Relaxed point defects in Al5PSi18C20N4 (Pm)

Each is one defect in a periodic cell, named by the atoms that it adds and removes. Nearby atoms may have rearranged, and its site needn't be the most stable one. Unless it was free, the lattice is the bulk crystal's, which may come from another functional.

Si in place of one N atom (Al20C80N15P4Si73, charge +5), loosely relaxed in r2SCAN:
192
Lattice="10.667 -6.17 -0.0006 10.667 6.17 -0.0006 -0.0088 0 15.1339" pbc="T T T"
Si 1.85 0.001 1.58
C 13.353 -4.577 1.842
C 10.67 -3.061 1.796
C 15.993 -3.086 1.817
C 10.669 3.062 1.796
C 15.993 3.087 1.818
C 13.352 4.578 1.842
C 7.998 -1.538 1.879
C 13.335 -1.537 1.881
C 18.642 -1.542 1.875
C 7.998 1.539 1.879
C 13.335 1.538 1.881
C 18.642 1.543 1.874
C 0.006 0.001 1.984
C 5.328 0.001 1.958
C 10.673 0.001 1.967
C 16.001 0.001 1.969
Si 9.72 -4.548 2.352
Si 9.72 4.549 2.353
Si 7.108 -3.067 2.462
Si 12.456 -3.06 2.463
Si 4.454 -1.52 2.475
Si 9.767 -1.502 2.476
Si 15.111 -1.521 2.487
Si 7.095 0 2.488
Si 12.439 0.001 2.49
Si 17.746 0 2.499
Si 4.454 1.52 2.475
Si 9.767 1.503 2.476
Si 15.111 1.522 2.487
Si 7.108 3.068 2.462
Si 12.455 3.061 2.463
Si 0.345 0.002 3.802
N 9.882 -4.734 4.212
N 7.105 -3.098 4.243
N 12.446 -3.041 4.243
N 12.445 3.041 4.244
N 7.104 3.098 4.243
N 9.884 4.735 4.212
N 4.424 -1.559 4.261
N 9.779 -1.575 4.26
N 15.111 -1.562 4.265
N 7.121 0 4.272
N 12.472 0 4.271
N 17.777 0 4.28
N 4.424 1.559 4.26
N 9.779 1.575 4.26
N 15.111 1.562 4.265
Al 14.235 -3.065 5.005
Al 8.824 -3.007 5.029
Al 6.238 -1.544 4.992
Al 11.558 -1.477 4.989
Al 16.865 -1.546 4.999
Al 8.885 -0.001 4.99
Al 14.242 0 4.992
Al 6.238 1.543 4.991
Al 11.558 1.477 4.989
Al 16.865 1.545 4.999
Al 8.822 3.003 5.031
Al 14.234 3.065 5.005
Al 3.784 0 5.082
Al 19.423 -0.001 5.101
Al 11.513 -4.261 5.234
Al 11.511 4.26 5.234
C 11.551 -1.554 6.943
C 6.216 -1.544 6.943
C 16.888 -1.543 6.948
C 8.89 0 6.938
C 14.222 0 6.943
C 6.216 1.544 6.943
C 16.888 1.543 6.948
C 11.552 1.554 6.943
C 8.893 -3.1 6.959
C 14.211 -3.089 6.955
C 3.531 0 6.978
C 19.558 0 6.995
C 8.893 3.099 6.96
C 14.211 3.089 6.955
C 11.553 -4.631 7.062
C 11.554 4.63 7.062
Si 10.651 -3.058 7.622
Si 15.996 -3.082 7.564
Si 2.681 -1.555 7.609
Si 7.992 -1.533 7.561
Si 13.336 -1.536 7.566
Si 18.647 -1.545 7.588
Si 5.348 0 7.573
Si 10.661 0 7.557
Si 15.995 -0.001 7.564
Si 21.318 -0.001 7.62
Si 7.992 1.532 7.561
Si 13.335 1.535 7.566
Si 18.647 1.544 7.588
Si 2.681 1.554 7.609
Si 10.652 3.057 7.623
Si 15.996 3.081 7.564
C 10.661 -3.082 9.506
C 2.667 -1.539 9.499
C 7.997 -1.541 9.461
C 13.329 -1.539 9.467
C -0.004 -0.001 9.502
C 5.324 -0.001 9.474
C 10.666 -0.001 9.455
C 15.999 -0.001 9.464
C 2.667 1.538 9.499
C 7.997 1.54 9.461
C 13.329 1.538 9.467
C 18.663 1.54 9.481
C 5.328 3.085 9.468
C 10.661 3.081 9.506
C 15.995 3.083 9.468
C 7.996 4.629 9.482
Si 11.556 -4.632 10.097
Si 8.872 -3.082 10.08
Si 14.219 -3.076 10.074
Si 6.219 -1.545 10.07
Si 11.558 -1.53 10.08
Si 16.881 -1.539 10.076
Si 3.556 0 10.103
Si 8.894 -0.001 10.07
Si 14.229 -0.001 10.078
Si 19.553 0 10.093
Si 6.219 1.545 10.07
Si 11.558 1.529 10.08
Si 16.881 1.538 10.077
Si 8.872 3.081 10.08
Si 14.219 3.075 10.074
Si 11.556 4.631 10.097
C 11.555 -4.631 12.019
C 8.867 -3.079 11.973
C 14.209 -3.08 11.968
C 6.223 -1.538 11.971
C 11.552 -1.531 11.977
C 16.887 -1.539 11.981
C 3.563 0 12.036
C 8.9 0 11.976
C 14.237 0 11.988
C 19.567 0 12.001
C 6.223 1.538 11.971
C 11.552 1.531 11.977
C 16.886 1.539 11.981
C 8.868 3.079 11.973
C 14.209 3.08 11.968
C 11.555 4.631 12.019
Si 9.761 -4.601 12.572
Si 7.087 -3.084 12.568
Si 12.432 -3.063 12.559
Si 4.457 -1.571 12.572
Si 15.112 -1.553 12.583
Si 9.775 -1.55 12.573
Si 1.788 0 12.597
Si 7.128 0 12.585
Si 12.465 0 12.593
Si 17.785 0 12.59
Si 9.775 1.55 12.573
Si 4.457 1.572 12.572
Si 15.112 1.553 12.583
Si 7.087 3.084 12.568
Si 12.432 3.063 12.559
Si 9.761 4.601 12.572
C 9.755 -4.495 14.502
C 7.023 -3.082 14.512
C 12.355 -3.057 14.494
C 4.463 -1.665 14.472
C 9.764 -1.643 14.482
C 15.104 -1.65 14.492
C 7.217 0 14.457
C 12.549 0 14.463
C 17.883 0 14.465
C 9.764 1.643 14.481
C 4.463 1.665 14.472
C 15.104 1.65 14.492
C 7.024 3.082 14.512
C 12.354 3.057 14.494
C 9.755 4.495 14.502
C 1.896 0 14.656
Si 13.396 -4.506 15.049
Al 21.264 0 14.967
Si 13.396 4.507 15.049
P 10.632 -3.052 15.058
P 15.975 -3.071 15.079
Si 18.635 -1.553 15.085
Si 7.994 -1.538 15.099
Si 13.341 -1.521 15.106
Al 5.366 0 15.101
Al 10.693 0 15.108
Al 16.021 0.001 15.116
Si 7.994 1.538 15.099
Si 13.34 1.522 15.106
Si 18.634 1.554 15.085
P 10.632 3.053 15.058
P 15.974 3.071 15.079

Si in place of one N atom (Al20C80N15P4Si73, charge -1), loosely relaxed in r2SCAN:
192
Lattice="10.667 -6.17 -0.0006 10.667 6.17 -0.0006 -0.0088 0 15.1339" pbc="T T T"
C 10.627 -3.084 1.738
C 13.364 -1.495 1.81
C 2.698 1.495 1.811
C 5.332 3.086 1.809
C 10.663 3.085 1.816
C 15.997 3.085 1.808
C 8.002 -4.63 1.872
C 2.67 -1.543 1.873
C 8.002 -1.539 1.872
C 18.67 -1.538 1.884
C 8.003 1.54 1.885
C 13.337 1.544 1.872
C 0.007 0 1.964
C 5.343 -0.005 1.955
C 10.674 0.001 1.964
C 16.01 0.006 1.954
Si 12.458 -3.085 2.263
Si 9.781 -4.649 2.491
Si 7.126 -3.085 2.466
Si 4.445 -1.52 2.483
Si 9.781 -1.52 2.491
Si 15.116 -1.519 2.486
Si 1.77 -0.002 2.504
Si 7.099 -0.005 2.496
Si 12.437 0.002 2.504
Si 17.767 0.006 2.496
Si 4.45 1.52 2.486
Si 9.78 1.52 2.49
Si 15.112 1.52 2.482
Si 7.123 3.085 2.473
Si 12.462 3.085 2.465
Si 9.78 4.651 2.49
N 7.093 -3.085 4.241
N 12.433 3.085 4.24
N 9.68 -4.674 4.264
N 4.444 -1.562 4.261
N 9.68 -1.495 4.264
N 15.204 -1.518 4.261
N 1.787 -0.11 4.279
N 7.12 -0.002 4.276
N 17.787 0.002 4.276
N 12.453 0.111 4.279
N 4.537 1.518 4.261
N 9.769 1.572 4.272
N 15.11 1.562 4.26
N 7.11 3.085 4.252
N 9.769 4.599 4.271
Si 12.414 -3.085 4.363
Al 8.901 -3.085 4.977
Al 6.22 -1.545 4.973
Al 16.928 -1.523 4.985
Al 3.555 0.018 4.974
Al 8.857 0.027 4.988
Al 14.222 -0.019 4.974
Al 19.524 -0.027 4.987
Al 6.261 1.523 4.985
Al 16.887 1.545 4.973
Al 11.552 1.589 4.986
Al 8.878 3.085 4.993
Al 14.215 3.085 4.976
Al 11.552 4.582 4.986
Al 11.417 -4.871 5.096
Al 14.472 -3.085 5.091
Al 11.417 -1.299 5.097
C 8.889 -3.085 6.943
C 6.224 -1.542 6.938
C 3.559 0.003 6.94
C 14.226 -0.003 6.939
C 16.891 1.542 6.937
C 14.217 3.085 6.94
C 11.532 -4.669 7.042
C 14.264 -3.085 7.039
C 11.532 -1.5 7.042
C 16.897 -1.547 6.952
C 8.892 0.009 6.954
C 19.559 -0.009 6.953
C 6.229 1.547 6.952
C 11.549 1.549 6.953
C 8.885 3.085 6.955
C 11.549 4.622 6.953
Si 8.002 -4.629 7.547
Si 5.332 -3.085 7.543
Si 2.666 -1.538 7.548
Si 8.002 -1.541 7.547
Si 5.334 0.001 7.546
Si 16.001 -0.002 7.546
Si 13.332 1.538 7.547
Si 10.664 -3.085 7.563
Si 13.334 -1.539 7.563
Si 10.657 0.021 7.601
Si 2.667 1.539 7.564
Si 7.999 1.542 7.562
Si 5.353 3.085 7.598
Si 10.663 3.085 7.562
Si 8 4.628 7.562
Si 10.656 6.149 7.601
C 5.331 -3.085 9.461
C 10.662 -3.085 9.478
C 2.664 -1.539 9.463
C 8 -1.537 9.462
C 13.334 -1.537 9.476
C 5.336 0.002 9.459
C 10.658 0.018 9.494
C 16.003 -0.002 9.458
C 2.667 1.536 9.476
C 8 1.541 9.47
C 13.33 1.538 9.462
C 18.667 1.536 9.461
C 5.35 3.085 9.497
C 10.662 3.085 9.472
C 8 4.629 9.47
C 10.658 6.151 9.494
Si 11.552 -4.633 10.071
Si 8.881 -3.085 10.062
Si 14.219 -3.085 10.064
Si 6.222 -1.54 10.066
Si 11.553 -1.536 10.071
Si 16.894 -1.539 10.079
Si 3.563 0 10.073
Si 8.89 0.005 10.084
Si 14.23 -0.001 10.073
Si 19.557 -0.005 10.084
Si 6.227 1.539 10.08
Si 11.553 1.547 10.08
Si 16.889 1.539 10.065
Si 8.881 3.085 10.071
Si 14.214 3.085 10.059
Si 11.553 4.623 10.08
C 11.553 -4.633 11.974
C 8.871 -3.085 11.957
C 14.208 -3.085 11.959
C 6.221 -1.539 11.973
C 11.553 -1.537 11.974
C 16.892 -1.536 11.978
C 3.572 -0.001 11.98
C 8.898 0.003 11.985
C 14.239 0.001 11.979
C 19.565 -0.002 11.985
C 6.226 1.536 11.979
C 11.555 1.545 11.978
C 16.888 1.539 11.973
C 8.874 3.085 11.968
C 14.207 3.085 11.959
C 11.555 4.625 11.978
Si 9.774 -4.615 12.575
Si 7.094 -3.085 12.571
Si 12.427 -3.085 12.569
Si 4.443 -1.558 12.582
Si 9.773 -1.555 12.575
Si 15.114 -1.56 12.576
Si 1.792 -0.004 12.587
Si 7.127 0 12.599
Si 12.459 0.004 12.587
Si 17.794 0.001 12.598
Si 4.448 1.561 12.577
Si 9.777 1.559 12.588
Si 15.11 1.559 12.581
Si 7.095 3.085 12.577
Si 12.429 3.085 12.578
Si 9.777 4.612 12.588
C 1.876 -0.011 14.441
C 12.543 0.012 14.44
C 9.755 -4.526 14.462
C 7.02 -3.085 14.505
C 12.353 -3.085 14.5
C 4.431 -1.653 14.481
C 15.109 -1.653 14.466
C 9.755 -1.644 14.462
C 7.213 0.001 14.461
C 17.879 -0.001 14.461
C 4.442 1.653 14.466
C 9.765 1.653 14.49
C 15.098 1.654 14.48
C 7.026 3.085 14.513
C 12.356 3.085 14.51
C 9.765 4.517 14.49
Si 7.993 -4.628 15.106
P 10.599 -3.084 15.05
P 15.961 -3.085 15.076
Si 2.662 -1.543 15.107
Si 7.993 -1.542 15.106
Si 13.342 -1.518 15.077
Al 0.023 0.005 15.116
Al 5.354 0 15.115
Al 10.691 -0.004 15.116
Al 16.02 0.001 15.115
Si 2.675 1.519 15.077
Si 7.995 1.541 15.113
Si 13.329 1.543 15.107
P 10.629 3.085 15.087
P 15.96 3.085 15.081
Si 7.995 4.63 15.113

Si in place of one N atom (Al20C80N15P4Si73, charge +2, atomic moments summing to 0.5 μB), loosely relaxed in r2SCAN:
192
Lattice="10.667 -6.17 -0.0006 10.667 6.17 -0.0006 -0.0088 0 15.1339" pbc="T T T"
Si 1.909 -0.022 1.58
C 13.386 -4.554 1.808
C 10.67 -3.075 1.829
C 5.345 3.092 1.809
C 10.674 3.073 1.824
C 16.014 3.07 1.804
C 13.399 4.527 1.778
C 8.017 -4.639 1.889
C 8.001 -1.54 1.888
C 13.343 -1.534 1.876
C 8.002 1.538 1.888
C 13.345 1.524 1.873
C 8.022 4.637 1.892
C 5.332 -0.003 1.954
C 10.674 -0.001 1.973
C 16.016 -0.004 1.964
C 0.113 0.002 2.167
Si 9.766 -4.585 2.543
Si 7.125 -3.085 2.477
Si 12.452 -3.054 2.487
Si 4.469 -1.542 2.468
Si 9.77 -1.507 2.504
Si 15.118 -1.519 2.49
Si 7.097 -0.001 2.503
Si 12.439 -0.003 2.503
Si 17.771 -0.001 2.516
Si 4.468 1.531 2.475
Si 9.772 1.508 2.502
Si 15.119 1.513 2.487
Si 12.46 3.047 2.474
Si 7.127 3.083 2.478
Si 9.775 4.588 2.537
Si 1.35 0.035 3.846
N 7.049 -3.069 4.247
N 4.42 -1.579 4.243
N 4.411 1.568 4.25
N 12.426 2.978 4.243
N 7.059 3.073 4.249
N 9.647 -4.531 4.3
N 12.418 -2.965 4.253
N 15.106 -1.56 4.264
N 9.747 -1.542 4.281
N 7.094 0.002 4.283
N 12.46 0.003 4.279
N 17.78 -0.002 4.288
N 9.751 1.551 4.279
N 15.107 1.553 4.261
N 9.689 4.555 4.299
Al 14.19 -3.065 4.992
Al 8.791 -3.024 5.021
Al 6.195 -1.54 4.988
Al 11.531 -1.473 4.998
Al 16.873 -1.54 4.991
Al 3.629 -0.015 4.978
Al 8.862 0.005 5
Al 14.229 -0.002 4.985
Al 19.537 0.007 5.017
Al 6.195 1.542 4.99
Al 11.535 1.483 4.992
Al 16.874 1.539 4.989
Al 8.806 3.038 5.019
Al 14.2 3.06 4.987
Al 11.399 -4.334 5.087
Al 11.439 4.349 5.083
C 14.199 -3.082 6.949
C 6.197 -1.539 6.947
C 16.876 -1.543 6.948
C 3.512 0.002 6.932
C 14.212 0.001 6.942
C 6.197 1.543 6.947
C 16.877 1.546 6.947
C 14.2 3.085 6.945
C 11.523 -4.599 7.001
C 8.861 -3.072 6.972
C 11.532 -1.537 6.956
C 8.869 0.004 6.955
C 19.545 0.002 6.963
C 11.534 1.545 6.951
C 8.864 3.079 6.97
C 11.53 4.613 6.994
Si 13.308 -4.615 7.558
Si 10.634 -3.061 7.595
Si 15.98 -3.08 7.554
Si 7.975 -1.531 7.567
Si 13.316 -1.535 7.555
Si 18.649 -1.54 7.565
Si 5.312 0.002 7.55
Si 10.644 0.003 7.562
Si 15.988 0.001 7.552
Si 21.313 0.005 7.564
Si 7.975 1.537 7.567
Si 13.318 1.537 7.553
Si 18.649 1.544 7.565
Si 10.636 3.068 7.589
Si 15.981 3.082 7.553
Si 13.313 4.619 7.559
C 10.66 -6.169 9.477
C 10.65 -3.078 9.498
C 15.987 -3.083 9.466
C 2.656 -1.539 9.473
C 7.987 -1.536 9.473
C 13.32 -1.537 9.464
C 18.658 -1.538 9.475
C 5.313 0.001 9.466
C 10.653 0.001 9.464
C 15.993 0 9.461
C 2.655 1.539 9.474
C 7.987 1.538 9.473
C 13.32 1.537 9.462
C 18.658 1.54 9.475
C 10.652 3.081 9.494
C 15.988 3.083 9.465
Si 11.546 -4.63 10.077
Si 8.868 -3.083 10.078
Si 14.207 -3.079 10.06
Si 6.213 -1.543 10.066
Si 11.546 -1.532 10.075
Si 16.879 -1.538 10.071
Si 3.544 0 10.081
Si 8.885 0.001 10.081
Si 14.222 0 10.07
Si 19.553 0.001 10.08
Si 6.212 1.544 10.067
Si 11.546 1.533 10.073
Si 16.879 1.539 10.071
Si 8.868 3.085 10.075
Si 14.208 3.079 10.058
Si 11.547 4.633 10.076
C 11.556 -4.634 12.01
C 8.873 -3.085 11.979
C 14.205 -3.083 11.961
C 6.227 -1.539 11.968
C 11.551 -1.533 11.977
C 16.888 -1.539 11.979
C 3.562 -0.001 12.022
C 8.904 -0.001 11.991
C 14.235 -0.001 11.981
C 19.571 0 11.997
C 6.226 1.538 11.971
C 11.55 1.53 11.973
C 16.888 1.538 11.979
C 8.873 3.084 11.978
C 14.206 3.081 11.958
C 11.556 4.631 12.007
Si 9.77 -4.61 12.589
Si 7.094 -3.088 12.573
Si 12.427 -3.067 12.561
Si 4.462 -1.572 12.561
Si 9.778 -1.556 12.589
Si 15.112 -1.555 12.579
Si 1.787 -0.002 12.603
Si 7.131 -0.001 12.592
Si 12.463 -0.001 12.592
Si 17.792 -0.001 12.598
Si 4.459 1.569 12.566
Si 9.778 1.555 12.587
Si 15.112 1.553 12.578
Si 7.094 3.087 12.574
Si 12.427 3.063 12.556
Si 9.77 4.609 12.588
C 4.481 -1.67 14.45
C 9.773 -4.513 14.517
C 7.039 -3.091 14.513
C 12.356 -3.06 14.494
C 9.771 -1.654 14.496
C 15.107 -1.651 14.485
C 7.225 -0.001 14.462
C 12.55 -0.003 14.459
C 17.893 -0.002 14.468
C 15.108 1.647 14.483
C 4.475 1.665 14.459
C 9.771 1.651 14.494
C 7.037 3.087 14.515
C 12.356 3.051 14.484
C 9.773 4.511 14.516
C 1.915 -0.006 14.639
Si 13.409 -4.504 15.043
Si 13.417 4.489 15.031
Si 7.991 -4.628 15.121
P 10.635 -3.071 15.097
P 15.986 -3.069 15.08
Si 8.001 -1.542 15.116
Si 13.343 -1.525 15.111
Al 5.371 -0.002 15.103
Al 10.695 -0.001 15.124
Al 16.031 -0.002 15.119
Al 21.284 0 15.079
Si 8.001 1.54 15.115
Si 13.343 1.518 15.107
P 10.637 3.068 15.092
P 15.988 3.065 15.076
Si 7.992 4.624 15.122
